Relaxed structures from a DFT study of these cases, among others:
- tricarbonyl(1,3-cyclohexadiene)ruthenium adsorbed on a full inhibitor layer of ethanol (bound by EtOH → C2H5O* + ½ H2; 5.7 per nm²) on bare Ru(0001)
- the reaction Ru(chd)(CO)3 → Ru(chd)(CO)2* + CO* (Ru(chd)(CO)3 = tricarbonyl(1,3-cyclohexadiene)ruthenium) at a full inhibitor layer of ethanol (bound by EtOH → C2H5O* + ½ H2; 5.7 per nm²) on bare Ru(0001)
- the reaction Ru(chd)(CO)3 → C9H7O3Ru* + H* (by C-H scission; Ru(chd)(CO)3 = tricarbonyl(1,3-cyclohexadiene)ruthenium) at a full inhibitor layer of ethanol (bound by EtOH → C2H5O* + ½ H2; 5.7 per nm²) on bare Ru(0001)
- the reaction [C2H5O]* + Ru(chd)(CO)3 → [C2H5O]Ru(chd)(CO)2* + CO (Ru(chd)(CO)3 = tricarbonyl(1,3-cyclohexadiene)ruthenium) at a full inhibitor layer of ethanol (bound by EtOH → C2H5O* + ½ H2; 5.7 per nm²) on bare Ru(0001)
- tricarbonyl(1,3-cyclohexadiene)ruthenium adsorbed on a full inhibitor layer of ethanol (bound by EtOH → C2H5O* + ½ H2; 5.7 per nm²), less one molecule per cell, on bare Ru(0001)
- the reaction Ru(chd)(CO)3 → C9H7O3Ru* + H* (by C-H scission; Ru(chd)(CO)3 = tricarbonyl(1,3-cyclohexadiene)ruthenium) at a full inhibitor layer of ethanol (bound by EtOH → C2H5O* + ½ H2; 5.7 per nm²), less one molecule per cell, on bare Ru(0001)
- the reaction Ru(chd)(CO)3 → Ru(chd)(CO)2* + CO* (Ru(chd)(CO)3 = tricarbonyl(1,3-cyclohexadiene)ruthenium) at a full inhibitor layer of ethanol (bound by EtOH → C2H5O* + ½ H2; 5.7 per nm²), less one molecule per cell, on bare Ru(0001)
- the reaction Ru(chd)(CO)3 → Ru(chd)(CO)3* (between the inhibitors; Ru(chd)(CO)3 = tricarbonyl(1,3-cyclohexadiene)ruthenium) at a full inhibitor layer of ethanol (bound by EtOH → C2H5O* + ½ H2; 5.7 per nm²), less one molecule per cell, on bare Ru(0001)

They can include metastable forms and reference structures, such as a clean host or a free molecule. Learned potentials proposed many of the starting structures, and made any amorphous part.

A slab (C27H53O12Ru101), relaxed in r2SCAN+rVV10 with the first 50 atoms held:
193
Lattice="13.485 0 0 -6.7425 11.6784 0 0 0 30" pbc="T T F"
Ru 0 1.557 6
Ru 2.697 1.557 6
Ru 5.394 1.557 6
Ru 8.091 1.557 6
Ru 10.788 1.557 6
Ru -1.349 3.893 6
Ru 1.348 3.893 6
Ru 4.045 3.893 6
Ru 6.742 3.893 6
Ru 9.439 3.893 6
Ru -2.697 6.229 6
Ru 0 6.229 6
Ru 2.697 6.229 6
Ru 5.394 6.229 6
Ru 8.091 6.229 6
Ru -4.046 8.564 6
Ru -1.349 8.564 6
Ru 1.348 8.564 6
Ru 4.045 8.564 6
Ru 6.742 8.564 6
Ru -5.394 10.9 6
Ru -2.697 10.9 6
Ru 0 10.9 6
Ru 2.697 10.9 6
Ru 5.394 10.9 6
Ru 1.348 0.779 8.126
Ru 4.045 0.779 8.126
Ru 6.742 0.779 8.126
Ru 9.439 0.779 8.126
Ru 12.136 0.779 8.126
Ru 0 3.114 8.126
Ru 2.697 3.114 8.126
Ru 5.394 3.114 8.126
Ru 8.091 3.114 8.126
Ru 10.788 3.114 8.126
Ru -1.349 5.45 8.126
Ru 1.348 5.45 8.126
Ru 4.045 5.45 8.126
Ru 6.742 5.45 8.126
Ru 9.439 5.45 8.126
Ru -2.697 7.786 8.126
Ru 0 7.786 8.126
Ru 2.697 7.786 8.126
Ru 5.394 7.786 8.126
Ru 8.091 7.786 8.126
Ru -4.046 10.121 8.126
Ru -1.349 10.121 8.126
Ru 1.348 10.121 8.126
Ru 4.045 10.121 8.126
Ru 6.742 10.121 8.126
Ru 2.684 1.544 10.247
Ru 5.401 1.554 10.23
Ru 8.085 1.57 10.237
Ru 10.772 1.556 10.232
Ru 1.342 3.892 10.21
Ru 4.041 3.892 10.234
Ru 6.737 3.892 10.234
Ru 8.096 6.223 10.191
Ru -4.049 8.568 10.236
Ru -2.703 10.904 10.23
Ru 2.687 10.902 10.219
Ru 0.005 1.558 10.258
Ru -1.337 3.892 10.273
Ru 9.437 3.899 10.282
Ru -2.686 6.218 10.282
Ru -0.009 6.216 10.266
Ru 2.69 6.242 10.25
Ru 5.403 6.219 10.263
Ru -1.337 8.554 10.251
Ru 1.349 8.567 10.258
Ru 4.035 8.552 10.258
Ru 6.743 8.56 10.252
Ru -5.412 10.897 10.276
Ru 0 10.901 10.281
Ru 5.405 10.89 10.265
Ru 2.649 3.119 12.244
Ru 9.415 0.729 12.289
Ru 4.014 0.797 12.283
Ru 12.134 0.8 12.279
Ru 5.364 3.143 12.344
Ru 10.812 3.067 12.288
Ru 1.345 5.398 12.273
Ru 4.035 5.482 12.295
Ru 9.407 5.468 12.294
Ru 8.089 7.742 12.25
Ru -2.679 7.808 12.291
Ru 0.015 7.767 12.299
Ru 2.655 7.773 12.346
Ru 5.403 7.839 12.308
Ru -4.007 10.083 12.275
Ru -1.431 10.077 12.32
Ru 1.385 10.138 12.332
Ru 6.704 10.053 12.344
Ru 4.003 10.154 12.259
Ru 1.366 0.713 12.353
Ru 6.719 0.833 12.416
Ru -0.001 3.08 12.423
Ru 8.169 3.095 12.409
Ru -1.365 5.462 12.376
Ru 6.752 5.431 12.453
H -0.088 10.87 13.283
O 12.137 2.252 13.84
O 1.502 3.849 13.839
O 8.062 6.371 13.848
C 5.492 1.627 13.866
C 5.465 4.682 13.898
O -2.737 9.446 13.905
O 2.584 11.026 13.896
O 6.056 8.803 14.051
O 1.57 0.731 14.306
C 8.578 3.158 14.331
H 0.373 7.77 14.33
O 2.469 7.84 14.335
O 4.472 1.121 14.394
O -1.305 5.325 14.356
O 4.519 5.332 14.413
H 1.22 6.218 14.592
Ru 6.564 3.128 14.731
H 10.18 5.608 14.743
H 4.19 9.444 14.695
C 1.303 7.293 14.821
H -5.334 10.435 14.859
H -2.269 7.003 15.022
O 9.48 3.267 15.106
H 3.066 4.016 15.116
C -2.32 5.907 15.125
C 5.17 9.19 15.106
H 6.706 11.404 15.075
H 0.993 11.502 15.088
C -1.022 2.309 15.235
H 2.158 2.506 15.233
C 2.067 3.589 15.154
H -2.776 11.008 15.217
C -5.687 11.432 15.162
C 2.085 11.483 15.164
H 9.161 0.834 15.283
H 0.038 2.069 15.3
C 7.79 6.437 15.253
C -2.679 9.924 15.255
H 6.709 6.475 15.355
H -0.532 9.914 15.398
H 11.486 0.428 15.465
H -1.179 3.341 15.536
H 8.004 8.545 15.453
H 5.583 10.087 15.575
H 8.164 5.509 15.693
H 4.62 7.194 15.703
H -3.988 7.63 15.741
H -3.539 9.525 15.79
H 0.359 4.668 15.884
C 8.422 7.638 15.89
C -1.398 9.514 15.933
C 11.644 1.338 16.047
H -1.303 8.43 15.973
H 2.479 9.579 16.04
C 4.991 8.113 16.155
H 10.675 1.75 16.319
C 1.254 4.198 16.287
C 1.151 7.488 16.322
C 2.53 10.626 16.324
H 5.416 0.482 16.502
C 1.454 0.03 16.601
H 7.842 1.395 16.635
C 6.938 1.989 16.65
C -2.247 5.515 16.594
H 0.947 8.519 16.589
H 3.548 10.849 16.637
H 2.54 0.048 16.7
C 5.906 4.118 16.675
H -2.45 4.452 16.723
H 5.939 5.199 16.66
H 0.339 6.869 16.7
H 5.918 7.925 16.698
C 7.102 3.379 16.811
H 1.821 4.962 16.818
H 2.08 7.178 16.806
H 1.071 0.996 16.939
H 8.076 3.837 16.919
H 4.25 8.456 16.881
H 12.181 1.068 16.96
H 0.941 3.444 17.013
H -1.273 5.74 17.029
H 8.224 7.638 16.966
H -1.381 9.892 16.959
C 4.651 3.509 17.089
C 5.711 1.29 17.178
H 3.796 4.163 17.197
H -3.001 6.071 17.159
H 1.868 10.791 17.179
H -5.688 10.931 17.259
C 4.557 2.206 17.389
H 3.629 1.792 17.765
H 5.971 0.79 18.126

A slab (C27H53O12Ru101), relaxed in r2SCAN+rVV10 with the first 50 atoms held:
193
Lattice="13.485 0 0 -6.7425 11.6784 0 0 0 30" pbc="T T F"
Ru 0 1.557 6
Ru 2.697 1.557 6
Ru 5.394 1.557 6
Ru 8.091 1.557 6
Ru 10.788 1.557 6
Ru -1.349 3.893 6
Ru 1.348 3.893 6
Ru 4.045 3.893 6
Ru 6.742 3.893 6
Ru 9.439 3.893 6
Ru -2.697 6.229 6
Ru 0 6.229 6
Ru 2.697 6.229 6
Ru 5.394 6.229 6
Ru 8.091 6.229 6
Ru -4.046 8.564 6
Ru -1.349 8.564 6
Ru 1.348 8.564 6
Ru 4.045 8.564 6
Ru 6.742 8.564 6
Ru -5.394 10.9 6
Ru -2.697 10.9 6
Ru 0 10.9 6
Ru 2.697 10.9 6
Ru 5.394 10.9 6
Ru 1.348 0.779 8.126
Ru 4.045 0.779 8.126
Ru 6.742 0.779 8.126
Ru 9.439 0.779 8.126
Ru 12.136 0.779 8.126
Ru 0 3.114 8.126
Ru 2.697 3.114 8.126
Ru 5.394 3.114 8.126
Ru 8.091 3.114 8.126
Ru 10.788 3.114 8.126
Ru -1.349 5.45 8.126
Ru 1.348 5.45 8.126
Ru 4.045 5.45 8.126
Ru 6.742 5.45 8.126
Ru 9.439 5.45 8.126
Ru -2.697 7.786 8.126
Ru 0 7.786 8.126
Ru 2.697 7.786 8.126
Ru 5.394 7.786 8.126
Ru 8.091 7.786 8.126
Ru -4.046 10.121 8.126
Ru -1.349 10.121 8.126
Ru 1.348 10.121 8.126
Ru 4.045 10.121 8.126
Ru 6.742 10.121 8.126
Ru 5.4 1.552 10.225
Ru 8.087 1.57 10.229
Ru 10.771 1.559 10.228
Ru 1.341 3.881 10.216
Ru 4.035 3.894 10.239
Ru 6.732 3.893 10.24
Ru 8.097 6.219 10.189
Ru -1.34 8.548 10.244
Ru -4.052 8.57 10.237
Ru 1.342 8.563 10.245
Ru -2.707 10.904 10.225
Ru 2.687 10.904 10.223
Ru 2.683 1.549 10.256
Ru 0.006 1.555 10.262
Ru -1.34 3.894 10.271
Ru 9.438 3.905 10.274
Ru -2.688 6.219 10.285
Ru -0.014 6.224 10.268
Ru 2.697 6.238 10.258
Ru 5.402 6.217 10.273
Ru 4.041 8.546 10.261
Ru 6.742 8.559 10.252
Ru -5.41 10.901 10.278
Ru 0.002 10.897 10.263
Ru 5.406 10.892 10.258
Ru 9.412 0.734 12.281
Ru 4.022 0.784 12.282
Ru 12.126 0.795 12.276
Ru 2.642 3.124 12.265
Ru 5.378 3.142 12.347
Ru 10.809 3.072 12.28
Ru 1.347 5.386 12.267
Ru 4.045 5.482 12.317
Ru 9.403 5.469 12.294
Ru 8.088 7.733 12.253
Ru -2.676 7.812 12.291
Ru 0.071 7.782 12.324
Ru 2.634 7.771 12.323
Ru 5.392 7.844 12.319
Ru -4.007 10.084 12.278
Ru -1.432 10.078 12.304
Ru 1.397 10.149 12.324
Ru 6.701 10.058 12.336
Ru 4.006 10.153 12.25
Ru 1.362 0.713 12.369
Ru 6.713 0.831 12.376
Ru -0.02 3.074 12.422
Ru 8.157 3.097 12.436
Ru 6.748 5.436 12.438
Ru -1.363 5.476 12.378
H -0.091 10.884 13.244
O 12.086 2.233 13.847
C 5.519 1.602 13.877
O 1.458 3.854 13.881
C 5.542 4.595 13.93
O 8.013 6.367 13.857
O -2.711 9.442 13.892
O 2.529 11.082 13.917
O 1.366 7.964 14.021
O 5.974 8.915 14.049
O 1.498 0.763 14.326
C 8.645 3.282 14.307
O -1.27 5.382 14.345
O 4.499 1.022 14.36
O 4.612 5.298 14.415
Ru 6.56 3.046 14.766
H 1.142 6.047 14.751
H 4.047 8.953 14.81
H 7.755 0.324 14.945
H -3.201 5.821 14.886
H -5.227 10.473 14.928
H 4.934 10.467 14.937
H -2.059 7.16 15.018
C 5.031 9.379 15.026
O 9.523 3.56 15.058
H 3.002 4.263 15.117
C 1.309 7.06 15.123
C 2.026 11.629 15.139
H 0.033 2.032 15.245
C -0.998 2.379 15.216
H 2.416 2.582 15.166
C 2.115 3.633 15.163
C -2.171 6.073 15.167
C 7.652 6.437 15.245
H 6.758 11.334 15.225
C -5.634 11.448 15.232
H 6.571 6.572 15.297
C -2.65 9.873 15.26
H -0.63 10.585 15.277
H -3.043 10.886 15.296
H 9.387 0.815 15.381
H -1.028 3.45 15.411
H 3.435 6.872 15.397
H 8.123 8.502 15.441
H 7.9 5.469 15.682
H 0.42 7.319 15.712
H -0.786 8.868 15.665
H -3.3 9.22 15.842
C -1.244 9.849 15.796
H 11.545 0.562 15.905
H -4.042 7.412 15.905
C 8.369 7.561 15.934
C 2.55 7.121 15.982
H 1.476 9.734 15.963
C 11.645 1.608 16.2
H 4.168 2.946 16.248
H 10.657 2.048 16.319
H 0.671 4.82 16.277
C 2.013 10.631 16.266
C 1.332 3.969 16.423
H 2.683 8.103 16.43
C 5.464 9.007 16.428
H 5.835 1.107 16.504
C 5.185 3.203 16.503
H 5.516 7.923 16.548
C 1.577 0.128 16.634
H 2.643 0.366 16.633
C 6.122 2.144 16.636
C -1.967 5.731 16.635
H 3.023 10.359 16.568
H 6.436 9.437 16.665
H 8.242 1.827 16.803
C 7.453 2.57 16.825
H 0.736 3.142 16.798
H -2.11 4.662 16.805
H 2.463 6.395 16.793
H -1.252 10.089 16.863
H 1.041 0.997 17.019
H -0.97 6.011 16.978
H 8.053 7.619 16.978
H 1.504 11.064 17.131
H 12.145 1.629 17.173
H 2.053 4.225 17.204
C 5.428 4.459 17.206
H 4.619 5.182 17.241
H -2.695 6.269 17.248
H 4.743 9.387 17.156
H 8.641 4.302 17.28
H -5.335 10.973 17.321
C 7.756 3.783 17.67
C 6.603 4.723 17.795
H 6.749 5.643 18.35
H 8.064 3.442 18.674

A slab (C18H45O9Ru100), relaxed in r2SCAN+rVV10 with the first 50 atoms held:
172
Lattice="13.485 0 0 -6.7425 11.6784 0 0 0 25" pbc="T T F"
Ru 0 1.557 6
Ru 2.697 1.557 6
Ru 5.394 1.557 6
Ru 8.091 1.557 6
Ru 10.788 1.557 6
Ru -1.349 3.893 6
Ru 1.348 3.893 6
Ru 4.045 3.893 6
Ru 6.742 3.893 6
Ru 9.439 3.893 6
Ru -2.697 6.229 6
Ru 0 6.229 6
Ru 2.697 6.229 6
Ru 5.394 6.229 6
Ru 8.091 6.229 6
Ru -4.046 8.564 6
Ru -1.349 8.564 6
Ru 1.348 8.564 6
Ru 4.045 8.564 6
Ru 6.742 8.564 6
Ru -5.394 10.9 6
Ru -2.697 10.9 6
Ru 0 10.9 6
Ru 2.697 10.9 6
Ru 5.394 10.9 6
Ru 1.348 0.779 8.126
Ru 4.045 0.779 8.126
Ru 6.742 0.779 8.126
Ru 9.439 0.779 8.126
Ru 12.136 0.779 8.126
Ru 0 3.114 8.126
Ru 2.697 3.114 8.126
Ru 5.394 3.114 8.126
Ru 8.091 3.114 8.126
Ru 10.788 3.114 8.126
Ru -1.349 5.45 8.126
Ru 1.348 5.45 8.126
Ru 4.045 5.45 8.126
Ru 6.742 5.45 8.126
Ru 9.439 5.45 8.126
Ru -2.697 7.786 8.126
Ru 0 7.786 8.126
Ru 2.697 7.786 8.126
Ru 5.394 7.786 8.126
Ru 8.091 7.786 8.126
Ru -4.046 10.121 8.126
Ru -1.349 10.121 8.126
Ru 1.348 10.121 8.126
Ru 4.045 10.121 8.126
Ru 6.742 10.121 8.126
Ru 8.093 1.568 10.247
Ru 10.77 1.558 10.244
Ru 1.352 3.888 10.224
Ru 4.052 3.887 10.247
Ru 8.091 6.224 10.223
Ru -4.055 8.569 10.249
Ru -1.339 8.555 10.242
Ru 6.749 8.563 10.249
Ru -2.699 10.909 10.233
Ru 2.689 10.907 10.244
Ru 2.692 1.548 10.252
Ru 0.011 1.556 10.256
Ru 5.389 1.561 10.261
Ru -1.342 3.898 10.263
Ru 6.734 3.891 10.25
Ru 9.438 3.901 10.268
Ru -2.689 6.215 10.291
Ru -0.012 6.233 10.279
Ru 2.704 6.236 10.254
Ru 5.389 6.224 10.267
Ru 4.042 8.548 10.256
Ru 1.342 8.567 10.251
Ru -5.403 10.906 10.275
Ru 0.002 10.893 10.252
Ru 5.404 10.902 10.255
Ru 4.042 10.146 12.25
Ru 4.06 0.829 12.292
Ru 6.692 0.816 12.277
Ru 9.374 0.764 12.329
Ru 12.118 0.8 12.284
Ru 0.002 3.094 12.337
Ru 2.706 3.123 12.286
Ru 5.401 3.133 12.302
Ru 8.085 3.09 12.294
Ru 10.785 3.069 12.306
Ru 1.38 5.383 12.284
Ru 6.742 5.436 12.328
Ru 9.4 5.443 12.314
Ru 4.086 5.47 12.294
Ru 8.086 7.733 12.285
Ru -2.669 7.818 12.294
Ru 0.075 7.801 12.336
Ru 2.661 7.762 12.331
Ru 5.372 7.834 12.334
Ru -4.001 10.096 12.285
Ru -1.404 10.121 12.298
Ru 6.709 10.069 12.322
Ru 1.358 10.181 12.309
Ru 1.372 0.744 12.36
Ru -1.364 5.465 12.382
O 12.116 2.293 13.816
O 1.704 3.914 13.925
O 7.955 6.261 13.857
O -2.693 9.453 13.875
O 1.388 8.009 14.011
O 5.894 9.061 14.037
O 2.1 11.296 14.019
O 1.668 0.836 14.319
O -1.243 5.415 14.359
H 3.941 9.316 14.719
H 1.167 6.114 14.801
H 4.975 10.75 14.82
H 0.224 11.653 14.845
H 10.277 5.086 14.921
H -2.682 6.764 14.921
C 4.96 9.659 14.949
H -5.15 10.528 14.883
C 8.033 0.088 15.101
H 3.184 4.662 15.149
C 1.385 7.132 15.134
H 8.215 1.157 15.247
C -1.347 2.366 15.238
H 2.988 2.9 15.165
C 2.445 3.851 15.16
C -2.345 5.741 15.155
C 7.587 6.276 15.244
H 3.528 6.976 15.215
H -0.466 9.476 15.214
C -2.564 9.887 15.228
H -2.515 10.982 15.219
H -6.604 11.451 15.198
C -5.505 11.519 15.209
H 6.493 6.314 15.289
H 10.03 2.722 15.418
H 7.874 8.379 15.429
H 10.493 1.018 15.465
H -1.044 3.381 15.489
H -0.58 1.67 15.588
H 7.919 5.327 15.681
C 10.781 2.02 15.789
H 0.558 7.435 15.784
C -1.334 9.286 15.85
H -3.465 9.589 15.772
C 2.693 7.208 15.886
H -4.209 7.42 15.946
C 8.189 7.469 15.942
H -1.448 8.208 15.95
H 1.466 9.922 16.195
H 0.888 4.792 16.345
H 2.849 8.203 16.299
C 1.552 3.929 16.377
C 5.317 9.307 16.377
C 1.625 10.988 16.355
H 0.942 3.032 16.453
H 5.33 8.225 16.517
C 1.72 0.14 16.618
H 2.794 0.334 16.621
C -2.014 5.636 16.637
H 6.299 9.704 16.635
H 2.668 11.145 16.633
H 2.697 6.492 16.712
H -1.153 9.712 16.839
H 10.788 2.052 16.882
H -1.801 4.607 16.928
H -1.14 6.242 16.884
H 1.221 1.018 17.03
H 7.839 7.514 16.977
H 4.582 9.734 17.065
H -2.857 5.986 17.238
H 0.995 11.316 17.186
H 2.173 3.993 17.274
H -5.224 10.972 17.28

A slab (C25H48O11Ru101), relaxed in r2SCAN+rVV10 with the first 50 atoms held:
185
Lattice="13.485 0 0 -6.7425 11.6784 0 0 0 30" pbc="T T F"
Ru 0 1.557 6
Ru 2.697 1.557 6
Ru 5.394 1.557 6
Ru 8.091 1.557 6
Ru 10.788 1.557 6
Ru -1.349 3.893 6
Ru 1.348 3.893 6
Ru 4.045 3.893 6
Ru 6.742 3.893 6
Ru 9.439 3.893 6
Ru -2.697 6.229 6
Ru 0 6.229 6
Ru 2.697 6.229 6
Ru 5.394 6.229 6
Ru 8.091 6.229 6
Ru -4.046 8.564 6
Ru -1.349 8.564 6
Ru 1.348 8.564 6
Ru 4.045 8.564 6
Ru 6.742 8.564 6
Ru -5.394 10.9 6
Ru -2.697 10.9 6
Ru 0 10.9 6
Ru 2.697 10.9 6
Ru 5.394 10.9 6
Ru 1.348 0.779 8.126
Ru 4.045 0.779 8.126
Ru 6.742 0.779 8.126
Ru 9.439 0.779 8.126
Ru 12.136 0.779 8.126
Ru 0 3.114 8.126
Ru 2.697 3.114 8.126
Ru 5.394 3.114 8.126
Ru 8.091 3.114 8.126
Ru 10.788 3.114 8.126
Ru -1.349 5.45 8.126
Ru 1.348 5.45 8.126
Ru 4.045 5.45 8.126
Ru 6.742 5.45 8.126
Ru 9.439 5.45 8.126
Ru -2.697 7.786 8.126
Ru 0 7.786 8.126
Ru 2.697 7.786 8.126
Ru 5.394 7.786 8.126
Ru 8.091 7.786 8.126
Ru -4.046 10.121 8.126
Ru -1.349 10.121 8.126
Ru 1.348 10.121 8.126
Ru 4.045 10.121 8.126
Ru 6.742 10.121 8.126
Ru 0.02 1.55 10.24
Ru 2.68 1.549 10.243
Ru 10.776 1.554 10.249
Ru -1.355 3.905 10.243
Ru 4.055 3.906 10.242
Ru 0.003 6.227 10.225
Ru 8.094 6.239 10.243
Ru -4.055 8.553 10.237
Ru -1.331 8.564 10.249
Ru -0.006 10.898 10.245
Ru 2.717 10.886 10.247
Ru 5.403 1.554 10.254
Ru 8.088 1.569 10.258
Ru 1.355 3.902 10.275
Ru 6.737 3.884 10.254
Ru 9.438 3.888 10.253
Ru -2.698 6.216 10.277
Ru 2.7 6.222 10.269
Ru 5.39 6.224 10.269
Ru 1.344 8.562 10.265
Ru 4.054 8.575 10.258
Ru 6.743 8.56 10.261
Ru -5.39 10.908 10.271
Ru -2.693 10.907 10.251
Ru 5.385 10.889 10.275
Ru 6.775 0.75 12.312
Ru 4.045 0.824 12.298
Ru 9.396 0.765 12.303
Ru 12.12 0.824 12.278
Ru -0.024 3.088 12.283
Ru 2.741 3.109 12.293
Ru 5.35 3.099 12.317
Ru 10.836 3.094 12.308
Ru 8.092 3.151 12.319
Ru 6.773 5.447 12.32
Ru 9.419 5.43 12.307
Ru -1.329 5.468 12.309
Ru 1.346 5.457 12.329
Ru 4.037 5.471 12.301
Ru 5.416 7.746 12.299
Ru -2.721 7.814 12.292
Ru 0.017 7.757 12.319
Ru 2.732 7.784 12.303
Ru 8.064 7.787 12.294
Ru -4.008 10.081 12.288
Ru -1.383 10.086 12.312
Ru 1.321 10.148 12.288
Ru 6.754 10.104 12.302
Ru 1.338 0.737 12.37
Ru 4.048 10.095 12.375
O -1.313 2.373 13.835
O -0.045 6.199 13.84
O 4.002 2.377 13.876
O 8.106 4.678 13.87
O -2.67 9.322 13.865
O 1.329 11.638 13.852
H 2.927 8.217 14.335
O 1.24 0.561 14.364
O 3.983 10.028 14.384
H 6.627 10.641 14.366
H 5.42 7.772 14.625
H -5.147 10.229 14.692
C -5.906 11.012 14.871
C 3.589 8.861 15.006
H 3.003 4.583 15.07
H 6.473 1.408 15.301
C -1.308 2.432 15.256
C 3.764 2.581 15.271
H 4.754 4.493 15.32
C 8.188 4.793 15.285
C -0.194 6.127 15.258
H 9.304 6.624 15.253
H 7.548 6.848 15.331
C -2.603 9.407 15.286
H -1.614 11.302 15.276
C 1.202 11.535 15.265
H 10.119 1.894 15.421
H -3.37 11.418 15.37
H 11.219 0.514 15.479
H 2.792 2.13 15.497
H -1.467 3.477 15.546
H -1.236 6.379 15.492
C 4.75 8.005 15.471
H 0.535 10.691 15.482
H -0.315 2.112 15.588
C 3.794 4.052 15.611
H 9.034 4.18 15.621
H -0.012 5.088 15.555
H 0.626 8.083 15.596
H -1.728 8.834 15.617
H 8.09 1.965 15.709
H 7.267 4.377 15.712
C 8.38 6.236 15.692
H 1.798 6.761 15.748
H -3.502 8.929 15.696
C -2.504 10.85 15.718
H 2.195 11.294 15.659
C 7.388 1.14 15.835
C 11.085 1.552 15.802
H 4.536 2.038 15.827
C 0.767 7.058 15.95
H 4.41 7.057 15.896
H 2.92 9.091 15.856
H 5.352 8.537 16.213
C -6.193 11.081 16.364
H 13.196 0.065 16.581
H 3.648 4.203 16.684
H 7.06 10.085 16.75
H 8.437 6.324 16.781
H -2.435 10.923 16.806
H 7.153 1.029 16.898
H 11.073 1.596 16.894
H -5.309 11.456 16.885
H 0.6 7.029 17.029
H 4.487 10.351 17.335
H 9.255 0.218 17.69
O -0.326 9.583 18.211
O 3.244 6.713 18.261
C 4.154 10.614 18.332
C 3.057 11.485 18.529
C 2.943 7.765 18.605
C 0.744 9.527 18.621
Ru 2.535 9.496 19.303
H 5.412 9.244 19.408
C 4.675 10.031 19.538
C 2.636 11.649 19.885
H 8.441 0.498 20.037
H 5.795 11.495 20.623
C 4.878 10.91 20.755
C 10.415 0.159 20.972
H 10.734 1.208 20.979
C 2.204 8.948 21.098
H 5.04 10.278 21.631
H 3.213 11.652 21.945
O 2.047 8.691 22.204
